Relaxed crystal structures

Sr3ZrBi5 (P63/mcm), relaxed in r2SCAN+rVV10:
{"group": "P6_3/mcm", "cell": {"a": 9.989, "c": 6.609}, "sites": [["Sr", "6g", 0.3893, 0, 0.25], ["Zr", "2b", 0, 0, 0], ["Bi", "4d", "1/3", "2/3", 0], ["Bi", "6g", 0.7466, 0, 0.25]]}

Ca5CuBi3 (P63/mcm), relaxed in r2SCAN+rVV10:
{"group": "P6_3/mcm", "cell": {"a": 9.224, "c": 7.061}, "sites": [["Ca", "6g", 0.255, 0, 0.25], ["Cu", "2b", 0, 0, 0], ["Ca", "4d", "1/3", "2/3", 0], ["Bi", "6g", 0.6106, 0, 0.25]]}

Ca5HgBi3 (P63/mcm), relaxed in r2SCAN+rVV10:
{"group": "P6_3/mcm", "cell": {"a": 9.332, "c": 7.16}, "sites": [["Ca", "6g", 0.268, 0, 0.25], ["Hg", "2b", 0, 0, 0], ["Ca", "4d", "1/3", "2/3", 0], ["Bi", "6g", 0.6151, 0, 0.25]]}

Sr3TiBi5 (P63/mcm), relaxed in r2SCAN+rVV10:
{"group": "P6_3/mcm", "cell": {"a": 9.968, "c": 6.49}, "sites": [["Sr", "6g", 0.3887, 0, 0.25], ["Ti", "2b", 0, 0, 0], ["Bi", "4d", "1/3", "2/3", 0], ["Bi", "6g", 0.7605, 0, 0.25]]}

Ca3HfBi5 (P63/mcm), relaxed in r2SCAN+rVV10:
{"group": "P6_3/mcm", "cell": {"a": 9.631, "c": 6.463}, "sites": [["Ca", "6g", 0.3902, 0, 0.25], ["Hf", "2b", 0, 0, 0], ["Bi", "4d", "1/3", "2/3", 0], ["Bi", "6g", 0.7375, 0, 0.25]]}

Ba3NbBi5 (P63/mcm), relaxed in r2SCAN+rVV10:
{"group": "P6_3/mcm", "cell": {"a": 10.417, "c": 6.501}, "sites": [["Ba", "6g", 0.3844, 0, 0.25], ["Nb", "2b", 0, 0, 0], ["Bi", "4d", "1/3", "2/3", 0], ["Bi", "6g", 0.7669, 0, 0.25]]}

Ba3HfBi5 (P63/mcm), relaxed in r2SCAN+rVV10:
{"group": "P6_3/mcm", "cell": {"a": 10.458, "c": 6.585}, "sites": [["Ba", "6g", 0.3874, 0, 0.25], ["Hf", "2b", 0, 0, 0], ["Bi", "4d", "1/3", "2/3", 0], ["Bi", "6g", 0.762, 0, 0.25]]}

Sr3HfBi5 (P63/mcm), relaxed in r2SCAN+rVV10:
{"group": "P6_3/mcm", "cell": {"a": 9.993, "c": 6.579}, "sites": [["Sr", "6g", 0.389, 0, 0.25], ["Hf", "2b", 0, 0, 0], ["Bi", "4d", "1/3", "2/3", 0], ["Bi", "6g", 0.7493, 0, 0.25]]}

LiLa3Bi5 (P63/mcm), relaxed in r2SCAN+rVV10:
{"group": "P6_3/mcm", "cell": {"a": 9.756, "c": 6.524}, "sites": [["La", "6g", 0.3807, 0, 0.25], ["Li", "2b", 0, 0, 0], ["Bi", "4d", "1/3", "2/3", 0], ["Bi", "6g", 0.7356, 0, 0.25]]}

LiAc3Bi5 (P63/mcm), relaxed in r2SCAN+rVV10:
{"group": "P6_3/mcm", "cell": {"a": 10.044, "c": 6.682}, "sites": [["Ac", "6g", 0.3798, 0, 0.25], ["Li", "2b", 0, 0, 0], ["Bi", "4d", "1/3", "2/3", 0], ["Bi", "6g", 0.7373, 0, 0.25]]}

LiLa3Bi5 (P63/mcm), relaxed in PBEsol:
{"group": "P6_3/mcm", "cell": {"a": 9.668, "c": 6.456}, "sites": [["La", "6g", 0.3819, 0, 0.25], ["Li", "2b", 0, 0, 0], ["Bi", "4d", "1/3", "2/3", 0], ["Bi", "6g", 0.735, 0, 0.25]]}

La3MnBi5 (P63/mcm), relaxed in r2SCAN+rVV10:
{"group": "P6_3/mcm", "cell": {"a": 9.743, "c": 6.51}, "sites": [["La", "6g", 0.3786, 0, 0.25], ["Mn", "2b", 0, 0, 0], ["Bi", "4d", "1/3", "2/3", 0], ["Bi", "6g", 0.7467, 0, 0.25]]}

LiLa3Bi5 (P63/mcm), relaxed in LDA:
{"group": "P6_3/mcm", "cell": {"a": 9.581, "c": 6.391}, "sites": [["La", "6g", 0.3822, 0, 0.25], ["Li", "2b", 0, 0, 0], ["Bi", "4d", "1/3", "2/3", 0], ["Bi", "6g", 0.7363, 0, 0.25]]}
